Relaxed crystal structures

IO3 (P-1), relaxed in r2SCAN+rVV10:
{"group": "P-1", "cell": {"a": 4.98, "b": 6.719, "c": 6.767, "alpha": 97.3, "beta": 96.66, "gamma": 104.87}, "sites": [["I", "2i", 0.0032, 0.1704, 0.1711], ["I", "2i", 0.2065, 0.343, 0.7214], ["O", "2i", 0.1529, 0.6947, 0.3541], ["O", "2i", 0.2049, 0.0445, 0.6996], ["O", "2i", 0.2123, 0.366, 0.0195], ["O", "2i", 0.2238, 0.9817, 0.0853], ["O", "2i", 0.2569, 0.6869, 0.7997], ["O", "2i", 0.2658, 0.2901, 0.3931]]}

Y3O3ICl2 (C2/m), relaxed in r2SCAN+rVV10:
{"group": "C2/m", "cell": {"a": 16.209, "b": 5.386, "c": 8.621, "beta": 91.57}, "sites": [["Y", "4i", 0.9163, 0, 0.1302], ["Y", "4i", 0.2548, 0, 0.1319], ["Y", "4i", 0.5846, 0, 0.1318], ["O", "4g", 0, 0.2482, 0], ["O", "8j", 0.1667, 0.2491, 0.0055], ["I", "4i", 0.0904, 0, 0.3558], ["Cl", "4i", 0.7599, 0, 0.2996], ["Cl", "4i", 0.4158, 0, 0.2991]]}

Lu3O3ICl2 (C2/m), relaxed in r2SCAN+rVV10:
{"group": "C2/m", "cell": {"a": 15.845, "b": 5.264, "c": 8.69, "beta": 91.64}, "sites": [["Lu", "4i", 0.916, 0, 0.1259], ["Lu", "4i", 0.2554, 0, 0.1287], ["Lu", "4i", 0.5843, 0, 0.1291], ["O", "4g", 0, 0.2486, 0], ["O", "8j", 0.1668, 0.2494, 0.0069], ["I", "4i", 0.0904, 0, 0.3502], ["Cl", "4i", 0.7633, 0, 0.2955], ["Cl", "4i", 0.415, 0, 0.2942]]}

Y3O3ICl2 (C2/m), relaxed in r2SCAN+rVV10:
{"group": "C2/m", "cell": {"a": 6.595, "b": 11.437, "c": 10.623, "beta": 107.71}, "sites": [["Y", "4i", 0.4046, 0, 0.1402], ["Y", "8j", 0.9008, 0.1679, 0.1402], ["O", "4i", 0.7093, 0, 0.084], ["O", "8j", 0.2072, 0.1658, 0.0838], ["I", "4i", 0.1771, 0, 0.3612], ["Cl", "8j", 0.1512, 0.3327, 0.3086]]}

Y3O3ICl2 (C2/m), relaxed in r2SCAN+rVV10:
{"group": "C2/m", "cell": {"a": 16.213, "b": 5.388, "c": 9.985, "beta": 121.07}, "sites": [["Y", "4i", 0.9612, 0, 0.1345], ["Y", "4i", 0.2906, 0, 0.1308], ["Y", "4i", 0.624, 0, 0.1317], ["O", "4g", 0, 0.2493, 0], ["O", "8j", 0.1658, 0.25, -0.0025], ["I", "4i", 0.8613, 0, 0.3567], ["Cl", "4i", 0.1776, 0, 0.301], ["Cl", "4i", 0.5201, 0, 0.3044]]}
